Relaxed structures: Fm-3m CaS(100) on R-3m NaN3(01-12)

6 cells of CaS(100) on 5 of NaN3(01-12), with [01-3] along [4-3-11]; the film is strained by +1.7% and −1.2% in the plane and +0.2% along its normal. The learned potential PET-MAD placed the film on the substrate, for up to three pairs of terminations. DFT then relaxed up to 6 Å on each side of the interface, with the rest of the substrate held and the rest of the film rigid, and the same atoms of each slab alone.

The interface (42 Ca, 105 N, 35 Na and 42 S atoms), relaxed in r2SCAN+rVV10:
224
Lattice="-7.1029 5.4821 0 -3.5514 -10.9642 0 0 0 51.2" pbc="T T F"
N -5.342 -8.604 6.803
N -8.893 -3.121 6.803
N -5.342 -3.121 6.803
N -1.79 -3.121 6.803
N -5.342 2.361 6.803
Na -7.113 -7.015 7.138
Na -3.562 -7.015 7.138
N -8.888 -4.25 7.096
N -5.337 -4.25 7.096
N -1.785 -4.25 7.096
Na -7.113 -1.533 7.138
Na -3.562 -1.533 7.138
N -5.337 1.232 7.096
N -1.785 1.232 7.096
Na -7.113 3.949 7.138
N -8.884 -5.391 7.391
N -5.333 -5.391 7.391
N -1.782 -5.391 7.391
N -5.333 0.091 7.391
N -1.782 0.091 7.391
N -7.114 -7.394 9.579
N -3.562 -7.394 9.579
N -7.114 -1.912 9.579
N -3.562 -1.912 9.579
N -7.114 3.57 9.579
Na -8.883 -5.756 9.914
Na -5.331 -5.756 9.914
Na -8.883 -0.273 9.914
Na -5.331 -0.273 9.914
Na -1.78 -0.273 9.914
N -3.556 -8.499 9.962
N -7.107 -3.017 9.962
N -3.556 -3.017 9.962
N -7.107 2.465 9.962
N -3.556 2.465 9.962
N -3.549 -9.606 10.35
N -7.1 -4.123 10.35
N -3.549 -4.123 10.35
N -7.1 1.359 10.35
N -3.549 1.359 10.35
N -8.879 -6.249 12.355
N -5.327 -6.249 12.355
N -8.879 -0.767 12.355
N -5.327 -0.767 12.355
N -1.776 -0.767 12.355
Na -3.551 -10.084 12.796
N -5.327 -7.343 12.796
Na -7.103 -4.602 12.796
Na -3.551 -4.602 12.796
N -8.879 -1.86 12.796
N -5.327 -1.86 12.796
N -1.776 -1.86 12.796
Na -7.103 0.881 12.796
Na -3.551 0.881 12.796
N -5.327 3.622 12.796
N -5.327 -8.436 13.237
N -8.879 -2.954 13.237
N -5.327 -2.954 13.237
N -1.776 -2.954 13.237
N -5.327 2.528 13.237
N -3.551 -10.581 15.207
N -7.103 -5.099 15.207
N -3.551 -5.099 15.207
N -7.103 0.383 15.207
N -3.551 0.383 15.207
Na -5.327 -8.933 15.648
N -7.103 -6.192 15.648
N -3.551 -6.192 15.648
Na -8.879 -3.451 15.648
Na -5.327 -3.451 15.648
Na -1.776 -3.451 15.648
N -7.103 -0.71 15.648
N -3.551 -0.71 15.648
Na -5.327 2.031 15.648
N -7.103 4.772 15.648
N -7.103 -7.286 16.089
N -3.551 -7.286 16.089
N -7.103 -1.803 16.089
N -3.551 -1.803 16.089
N -7.103 3.679 16.089
N -5.327 -9.431 18.059
N -8.879 -3.948 18.059
N -5.327 -3.948 18.059
N -1.776 -3.948 18.059
N -5.327 1.534 18.059
Na -7.103 -7.783 18.5
Na -3.551 -7.783 18.5
N -8.879 -5.042 18.5
N -5.327 -5.042 18.5
N -1.776 -5.042 18.5
Na -7.103 -2.301 18.5
Na -3.551 -2.301 18.5
N -5.327 0.44 18.5
N -1.776 0.44 18.5
Na -7.103 3.181 18.5
N -8.879 -6.135 18.941
N -5.327 -6.135 18.941
N -8.879 -0.653 18.941
N -5.327 -0.653 18.941
N -1.776 -0.653 18.941
N -3.523 2.64 20.913
N -3.578 -8.24 20.986
N -7.102 -2.722 20.965
N -3.541 -2.713 20.965
N -7.092 2.671 20.97
Na -8.857 -6.617 21.315
Na -5.368 -6.626 21.346
N -7.102 -3.843 21.315
N -3.572 -3.842 21.284
N -3.537 -9.337 21.403
Na -8.875 -1.072 21.35
Na -5.308 -1.118 21.425
Na -1.746 -1.115 21.483
N -7.066 1.6 21.452
N -3.549 1.603 21.462
N -3.6 -4.968 21.605
N -7.102 -4.957 21.675
N -3.495 -10.431 21.823
N -7.044 0.529 21.932
N -3.571 0.566 22.014
N -8.616 -6.936 23.652
N -5.339 -3.367 23.723
N -9.076 -1.338 23.736
N -1.68 -1.594 23.902
Na -3.798 -5.266 24.052
Na -7.046 -5.115 24.211
N -8.833 -2.376 24.219
N -5.201 -2.326 24.226
N -5.541 3.116 24.219
Na -10.339 -5.357 24.311
N -1.926 -2.671 24.298
N -5.493 -6.958 24.356
N -5.198 -8.088 24.488
Na -7.235 0.213 24.499
Na -3.337 0.349 24.497
N -4.916 -9.212 24.648
N -2.158 -3.741 24.717
N -8.588 -3.405 24.726
N -5.079 -1.262 24.729
N -6.015 2.219 24.799
S -9.058 -5.697 27.142
S -5.505 -3.896 27.192
S -3.706 1.622 27.226
S -3.674 -7.397 27.309
Ca -2.777 -4.611 27.329
Ca -8.184 -2.955 27.28
Ca -4.65 -1.135 27.312
S -7.301 -0.192 27.266
Ca -6.391 2.553 27.294
Ca -4.602 -10.132 27.389
Ca -6.336 -6.61 27.358
S -1.934 -1.873 27.362
Ca -3.692 -7.444 30.115
S -6.387 -6.572 30.115
Ca -9.045 -5.658 30.09
S -2.822 -4.703 30.124
Ca -5.494 -3.829 30.094
S -8.149 -2.928 30.101
Ca -1.935 -1.965 30.128
S -4.623 -1.089 30.118
Ca -7.274 -0.17 30.108
S -1.036 0.782 30.141
Ca -3.724 1.644 30.103
S -6.371 2.572 30.111
S -3.714 -7.472 32.947
Ca -6.378 -6.558 32.947
S -9.041 -5.645 32.947
Ca -2.826 -4.731 32.947
S -5.49 -3.817 32.947
Ca -8.153 -2.904 32.947
S -1.938 -1.99 32.947
Ca -4.602 -1.076 32.947
S -7.266 -0.162 32.947
Ca -1.051 0.751 32.947
S -3.714 1.665 32.947
Ca -6.378 2.579 32.947
Ca -3.714 -7.472 35.794
S -6.378 -6.558 35.794
Ca -9.041 -5.645 35.794
S -2.826 -4.731 35.794
Ca -5.49 -3.817 35.794
S -8.153 -2.904 35.794
Ca -1.938 -1.99 35.794
S -4.602 -1.076 35.794
Ca -7.266 -0.162 35.794
S -1.051 0.751 35.794
Ca -3.714 1.665 35.794
S -6.378 2.579 35.794
S -3.714 -7.472 38.642
Ca -6.378 -6.558 38.642
S -9.041 -5.645 38.642
Ca -2.826 -4.731 38.642
S -5.49 -3.817 38.642
Ca -8.153 -2.904 38.642
S -1.938 -1.99 38.642
Ca -4.602 -1.076 38.642
S -7.266 -0.162 38.642
Ca -1.051 0.751 38.642
S -3.714 1.665 38.642
Ca -6.378 2.579 38.642
Ca -3.711 -7.473 41.497
S -6.377 -6.559 41.463
Ca -9.038 -5.645 41.497
S -2.825 -4.732 41.463
Ca -5.487 -3.818 41.497
S -8.152 -2.905 41.463
Ca -1.935 -1.99 41.497
S -4.601 -1.077 41.463
Ca -7.263 -0.163 41.497
S -1.05 0.75 41.463
Ca -3.711 1.664 41.497
S -6.377 2.578 41.463
S -3.709 -7.475 44.336
Ca -6.373 -6.562 44.252
S -9.037 -5.647 44.336
Ca -2.821 -4.735 44.252
S -5.485 -3.82 44.336
Ca -8.149 -2.907 44.252
S -1.934 -1.992 44.336
Ca -4.597 -1.08 44.252
S -7.261 -0.165 44.336
Ca -1.046 0.748 44.252
S -3.709 1.662 44.336
Ca -6.373 2.575 44.252

The strained slab of Fm-3m CaS(100) alone (42 Ca and 42 S atoms), relaxed in r2SCAN+rVV10:
84
Lattice="-7.1029 5.4821 0 -3.5514 -10.9642 0 0 0 30.24" pbc="T T F"
S -3.7 -7.458 6.578
S -9.027 -5.631 6.579
S -5.475 -3.803 6.579
S -1.924 -1.976 6.579
S -7.252 -0.149 6.578
S -3.699 1.678 6.579
Ca -6.363 -6.546 6.663
Ca -2.811 -4.72 6.664
Ca -8.139 -2.891 6.664
Ca -4.587 -1.064 6.664
Ca -1.036 0.763 6.663
Ca -6.362 2.591 6.663
Ca -3.702 -7.457 9.418
Ca -9.029 -5.63 9.418
Ca -5.478 -3.804 9.418
Ca -1.926 -1.975 9.418
Ca -7.254 -0.149 9.418
Ca -3.702 1.678 9.418
S -6.366 -6.542 9.45
S -2.815 -4.716 9.45
S -8.142 -2.889 9.451
S -4.59 -1.06 9.451
S -1.039 0.766 9.45
S -6.367 2.594 9.45
S -3.703 -7.455 12.273
Ca -6.367 -6.541 12.273
S -9.03 -5.628 12.273
Ca -2.815 -4.714 12.273
S -5.479 -3.8 12.273
Ca -8.142 -2.887 12.273
S -1.927 -1.973 12.273
Ca -4.591 -1.059 12.273
S -7.254 -0.146 12.273
Ca -1.039 0.768 12.273
S -3.703 1.682 12.273
Ca -6.367 2.596 12.273
Ca -3.703 -7.455 15.121
S -6.367 -6.541 15.121
Ca -9.03 -5.628 15.121
S -2.815 -4.714 15.121
Ca -5.479 -3.8 15.121
S -8.142 -2.887 15.121
Ca -1.927 -1.973 15.121
S -4.591 -1.059 15.121
Ca -7.254 -0.146 15.121
S -1.039 0.768 15.121
Ca -3.703 1.682 15.121
S -6.367 2.596 15.121
S -3.703 -7.455 17.968
Ca -6.367 -6.541 17.968
S -9.03 -5.628 17.968
Ca -2.815 -4.714 17.968
S -5.479 -3.8 17.968
Ca -8.142 -2.887 17.968
S -1.927 -1.973 17.968
Ca -4.591 -1.059 17.968
S -7.254 -0.146 17.968
Ca -1.039 0.768 17.968
S -3.703 1.682 17.968
Ca -6.367 2.596 17.968
Ca -3.7 -7.456 20.823
S -6.366 -6.542 20.789
Ca -9.027 -5.628 20.823
S -2.814 -4.715 20.789
Ca -5.476 -3.801 20.823
S -8.141 -2.888 20.789
Ca -1.924 -1.974 20.823
S -4.59 -1.06 20.789
Ca -7.251 -0.146 20.823
S -1.038 0.767 20.789
Ca -3.7 1.681 20.823
S -6.366 2.594 20.789
Ca -6.362 -6.545 23.579
Ca -2.81 -4.718 23.579
Ca -8.137 -2.89 23.579
Ca -4.586 -1.063 23.579
Ca -1.034 0.764 23.579
Ca -6.362 2.592 23.579
S -3.698 -7.458 23.662
S -9.025 -5.63 23.662
S -5.474 -3.803 23.662
S -1.923 -1.976 23.662
S -7.25 -0.148 23.662
S -3.698 1.679 23.662
